Relaxed structures from a DFT study of Co on Hf's site in HfO2 (P21/c)

They can include metastable forms, forms that only their symmetry keeps from distorting, and reference structures, such as a clean host or a free molecule. Many lattices were held, and may come from another functional. Learned potentials proposed many of the starting structures, and made any amorphous part.

A supercell with the defect (1 Co, 47 Hf and 96 O atoms, net moment 1 μB), relaxed in HSE06:
144
Lattice="-4.2489 10.3633 -5.2169 4.2489 10.3633 5.2169 11.0918 -5.1816 -5.2374" pbc="T T T"
Hf 7.674 5.469 -8.909
O 6.16 6.635 -7.979
O 6.636 3.876 -7.727
O 6.817 9.192 -7.535
O 3.361 6.061 -7.051
O 8.534 11.293 -7.06
O 8.478 0.864 -7.035
O 8.464 6.069 -7.046
Hf 5.088 5.003 -6.763
Hf 5.143 10.081 -6.765
Hf 7.301 2.383 -6.319
Hf 2.192 7.559 -6.305
Hf 7.293 7.593 -6.334
O 8.983 -1.724 -5.995
O 3.919 3.478 -6.024
O 9.019 3.459 -6.037
O 3.905 8.64 -6.017
O 9.051 8.646 -6.025
O -1.206 8.653 -6.017
O 10.857 6.438 -5.359
O 0.632 11.621 -5.362
O 10.858 11.643 -5.355
O 10.726 -3.865 -5.33
O 5.762 1.238 -5.348
O 10.871 1.225 -5.345
O 0.624 6.437 -5.333
O 5.739 6.433 -5.343
O 5.76 11.59 -5.349
O 6.23 3.918 -5.113
O 1.1 9.109 -5.11
O 6.195 9.081 -5.058
O 11.188 -1.351 -5.042
O 8.076 1.685 -4.455
O 2.958 12.039 -4.47
Co 9.627 -2.45 -4.426
O 2.935 6.883 -4.432
O 8.051 6.899 -4.432
O -2.189 12.068 -4.442
O 8.055 12.084 -4.428
Hf 9.756 7.993 -4.165
Hf 4.653 13.157 -4.151
Hf 9.767 13.185 -4.158
Hf 4.667 2.799 -4.145
Hf 9.772 2.803 -4.149
Hf -0.478 8.009 -4.127
Hf 4.642 7.982 -4.127
Hf -0.466 13.172 -4.148
Hf 6.94 0.161 -3.74
Hf 11.952 0.167 -3.673
Hf 1.758 5.401 -3.687
Hf 6.881 5.403 -3.712
Hf 11.976 5.394 -3.722
Hf 1.76 10.575 -3.697
Hf 6.871 10.581 -3.699
Hf 11.988 10.585 -3.708
Hf 6.882 15.748 -3.688
O 8.721 -1.026 -3.516
O 3.471 4.289 -3.405
O 8.587 4.292 -3.42
O -1.669 9.5 -3.405
O 3.462 9.473 -3.393
O 8.591 9.496 -3.419
O 3.474 14.646 -3.41
O 8.589 14.684 -3.425
O 5.349 1.302 -2.758
O 10.424 1.351 -2.741
O 0.183 6.513 -2.714
O 5.316 6.507 -2.728
O 10.401 6.51 -2.746
O 0.194 11.699 -2.739
O 5.31 11.705 -2.728
O 10.431 11.711 -2.742
O 5.306 16.876 -2.736
O 5.792 -1.344 -2.514
O 5.784 3.825 -2.504
O 0.66 3.864 -2.451
O 10.898 3.852 -2.508
O 0.661 9.031 -2.497
O 5.776 9.03 -2.478
O 10.896 9.028 -2.508
O 0.676 14.21 -2.504
O 5.8 14.225 -2.5
O 7.671 0.818 -1.896
O 2.499 0.888 -1.813
O 7.623 6.046 -1.816
O 2.518 6.068 -1.826
O 12.711 6.069 -1.848
O 7.619 11.241 -1.817
O 2.514 11.259 -1.829
O 2.511 16.426 -1.823
Hf 4.218 -0.212 -1.542
Hf 4.221 4.949 -1.533
Hf 9.329 4.947 -1.542
Hf -0.895 4.978 -1.493
Hf -0.918 10.147 -1.544
Hf 4.218 10.146 -1.52
Hf 9.327 10.149 -1.54
Hf -0.89 15.337 -1.531
Hf 4.218 15.333 -1.528
Hf 6.468 2.326 -1.13
Hf 1.293 2.379 -1.058
Hf 11.557 2.364 -1.102
Hf 1.333 7.548 -1.072
Hf 6.439 7.549 -1.086
Hf 11.503 7.54 -1.127
Hf 1.325 12.74 -1.087
Hf 6.452 12.745 -1.08
Hf 1.331 17.928 -1.09
O 8.165 3.436 -0.825
O 2.996 3.492 -0.785
O 13.251 3.486 -0.804
O 8.162 8.639 -0.808
O 3.033 8.658 -0.788
O 3.035 13.846 -0.781
O 4.881 6.428 -0.12
O 10.031 6.425 -0.115
O 4.878 11.62 -0.109
O 5.35 3.905 0.095
O 10.456 3.917 0.111
O 0.23 9.098 0.114
O 5.349 9.1 0.123
O 10.466 9.081 0.094
O 0.253 14.301 0.12
O 5.347 14.283 0.127
O 0.225 19.526 0.108
O 12.364 6.917 0.741
O 2.071 6.88 0.792
O 7.198 6.881 0.786
O 2.077 12.067 0.787
O 7.198 12.07 0.786
O 2.074 17.257 0.797
Hf 3.77 7.976 1.086
Hf 8.893 7.989 1.082
Hf 3.775 13.172 1.091
Hf 6.009 5.386 1.515
Hf 6 10.582 1.529
O 2.613 4.299 1.813
O 2.596 9.484 1.818
O 7.713 9.481 1.807
O 2.585 14.637 1.862
O 4.461 6.514 2.486
O 4.437 11.705 2.51
O 4.905 9.034 2.728
Hf 3.324 10.152 3.689
